Relaxed point defects in Pd3As (Pnma)

Each is one defect in a periodic cell, named by the atoms that it adds and removes. Nearby atoms may have rearranged, and its site needn't be the most stable one. Unless it was free, the lattice is the bulk crystal's, which may come from another functional.

One interstitial H atom (As8HPd24), relaxed in r2SCAN with the lattice free:
33
Lattice="-0.0379 0.0059 10.1661 -6.62 0.0047 -15.2306 -0.0019 -7.4443 5.0792" pbc="T T T"
Pd -6.417 -5.558 -9.495
Pd -4.45 -0.433 -9.368
As -5.786 -1.841 -7.792
Pd -5.404 -7.009 -6.831
Pd -5.408 -4.145 -6.824
As -4.062 -5.586 -5.258
Pd -6.453 -5.59 -4.529
Pd -4.487 -3.296 -4.273
Pd -4.539 -0.433 -4.303
Pd -3.093 -5.601 -3.007
As -5.835 -1.851 -2.704
Pd -3.454 -1.847 -1.965
Pd -5.472 -6.979 -1.752
Pd -5.47 -4.148 -1.732
Pd -2.165 -4.144 -0.673
As -4.108 -5.577 -0.202
As -2.524 -1.835 0.322
Pd -4.467 -3.272 0.806
Pd -1.108 -3.29 1.819
Pd -1.14 -0.431 1.891
Pd -3.133 -5.586 2.048
As -0.78 -5.59 2.789
Pd -3.469 -1.843 3.139
Pd -2.133 -6.982 4.408
Pd -2.155 -4.119 4.37
Pd -0.217 -1.855 4.586
H -0.599 -4.012 5.415
As -2.596 -1.832 5.451
Pd -1.163 -3.301 6.969
Pd -1.151 -0.447 6.953
As -0.771 -5.598 8.042
Pd -2.208 -7.009 9.518
Pd -0.23 -1.853 9.64
